Relaxed structures: Tl2ZrBr6

In Tl2ZrBr6, a fraction x of the Tl atoms was replaced by Cs. Every composition used one cell of 9 atoms with 2 of these sites, and the atoms and the lattice relaxed.

Tl2ZrBr6 (R-3), relaxed in LDA (GPAW):
{"group": "R-3", "cell": {"a": 7.347, "c": 17.045}, "sites": [["Br", "18f", 0.0072, 0.5726, 0.7531], ["Tl", "6c", 0, 0, 0.2738], ["Zr", "3a", 0, 0, 0]]}

CsTlZrBr6 (R3), relaxed in rVV10 (our DFT code):
{"group": "R3", "cell": {"a": 7.552, "c": 18.377}, "sites": [["Br", "9b", 0.0017, 0.5189, 0.7489], ["Br", "9b", 0.1332, 0.3367, 0.5824], ["Cs", "3a", 0, 0, 0.7486], ["Tl", "3a", 0, 0, 0.2579], ["Zr", "3a", 0, 0, 0.9993]]}

CsTlZrBr6 (R3), relaxed in LDA (GPAW):
{"group": "R3", "cell": {"a": 7.331, "c": 17.934}, "sites": [["Br", "9b", 0.0004, 0.5208, 0.7469], ["Br", "9b", 0.123, 0.3355, 0.5805], ["Cs", "3a", 0, 0, 0.7474], ["Tl", "3a", 0, 0, 0.274], ["Zr", "3a", 0, 0, 0.9963]]}

Cs2ZrBr6 (Fm-3m), relaxed in r2SCAN+rVV10 (our DFT code):
{"group": "Fm-3m", "cell": {"a": 10.784}, "sites": [["Br", "24e", 0, 0, 0.2442], ["Cs", "8c", 0.25, 0.25, 0.25], ["Zr", "4a", 0, 0, 0]]}

Cs2ZrBr6 (Fm-3m), relaxed in rVV10 (our DFT code):
{"group": "Fm-3m", "cell": {"a": 10.795}, "sites": [["Br", "24e", 0, 0, 0.2466], ["Cs", "8c", 0.25, 0.25, 0.25], ["Zr", "4a", 0, 0, 0]]}

Cs2ZrBr6 (Fm-3m), relaxed in LDA (GPAW):
{"group": "Fm-3m", "cell": {"a": 10.482}, "sites": [["Br", "24e", 0, 0, 0.2478], ["Cs", "8c", 0.25, 0.25, 0.25], ["Zr", "4a", 0, 0, 0]]}
